Crystal record: FrSeO2F (P21/m)

The starting structure is a guess, made by putting other elements into another crystal's structure, with its cell estimated from like compounds, by learned potentials and a fit to DFT's volumes.

Method
We optimised the atoms and lattice with plane-wave HSE06 in our DFT code, keeping the symmetry. For comparison we relaxed it with the machine-learned potential PET-MAD-S 1.6 and r2SCAN+D3(BJ)-ATM (our DFT code).

Computing times, on virtual CPUs of a shared AMD EPYC server
Method | k-points | One run
HSE06 (our DFT code) | 6×4×4 | 84 s on 4 CPUs
HSE06 (VASP) | 4×3×3 | not given
r2SCAN (our DFT code) | 6×4×4 | 91 s on 1 CPU
r2SCAN+D3(BJ)-ATM (our DFT code) | 6×4×4 | 60 s on 1 CPU
sX-LDA (VASP) | 3×2×2 | not given
PET-MAD-S 1.6 | n/a | under 1 s on 1 CPU
One run is the wall time to compute the 10-atom cell from scratch, at fixed geometry with those k-points, plus any analysis of its bands, orbitals and charges, which differs between methods. Semilocal runs correct the energies, forces and stresses of HSE06 (VASP) for a coarse k-mesh, and a single run's time leaves them out.

Properties
Property | Method and value
Band gap (eV) | HSE06 gives 5.37, r2SCAN+D3(BJ)-ATM gives 3.97
Formation energy (eV/atom) | HSE06 gives −1.529, r2SCAN+D3(BJ)-ATM gives −1.646
Volume per atom (Å³) | HSE06 gives 25.78, PET-MAD-S 1.6 gives 24.38, r2SCAN+D3(BJ)-ATM gives 23.55
Bulk modulus (GPa) | PET-MAD-S 1.6 gives 17
Harmonic-mean hole mass (m_e) | r2SCAN+D3(BJ)-ATM gives 3.35
Shear modulus (GPa) | PET-MAD-S 1.6 gives 9

In HSE06 the gap is direct.

Stability
At 0 K, PBEsol in our DFT code finds no imaginary vibration at the zone centre, though PET-MAD-S 1.6 finds it unstable, with imaginary vibration in a supercell of 80 atoms (down to 31i cm⁻¹).

Structure
{"space_group": "P21/m (No. 11)", "abc_angstrom": [4.95, 6.737, 8.096], "angles": [90, 107.28, 90], "sites": [["O", "4f", 0.3515, 0.0545, 0.7149], ["F", "2e", 0.1927, 0.75, 0.105], ["Se", "2e", 0.5831, 0.75, 0.1605], ["Fr", "2e", 0.1652, 0.25, 0.3177]]}